Relaxed crystal structures

Cr3W2O15 (C2), relaxed in r2SCAN:
{"group": "C2", "cell": {"a": 14.945, "b": 4.083, "c": 8.601, "beta": 101.64}, "sites": [["W", "4c", 0.0897, 0.065, 0.8743], ["Cr", "4c", 0.2065, 0.7284, 0.231], ["Cr", "2b", 0, 0.7585, 0.5], ["O", "2a", 0, -0.0028, 0], ["O", "4c", 0.0882, 0.4893, 0.8744], ["O", "4c", 0.1792, 0.9727, 0.0643], ["O", "4c", 0.1918, 0.0161, 0.7752], ["O", "4c", 0.9898, -0.0188, 0.3217], ["O", "4c", 0.2186, 0.9462, 0.383], ["O", "4c", 0.1247, 0.4888, 0.2295], ["O", "4c", 0.0857, 0.5332, 0.5201]]}

CrO3 (Ama2), no spin, relaxed in r2SCAN:
{"group": "Ama2", "cell": {"a": 5.709, "b": 8.609, "c": 4.792}, "sites": [["Cr", "4b", 0.25, 0.0981, 0.5], ["O", "4a", 0, 0, 0.3866], ["O", "4b", 0.25, 0.2662, 0.3752], ["O", "4b", 0.25, 0.11, 0.8249]]}

MgWO2(O2)2 (C2), relaxed in r2SCAN:
{"group": "I2", "cell": {"a": 6.054, "b": 9.15, "c": 5.82, "beta": 76.49}, "sites": [["W", "2a", 0, 0, 0], ["Mg", "2b", 0, 0.252, 0.5], ["O", "4c", 0.001, 0.1188, 0.2363], ["O", "4c", 0.3014, 0.9233, 0.8773], ["O", "4c", 0.1893, 0.8404, 0.1018]]}
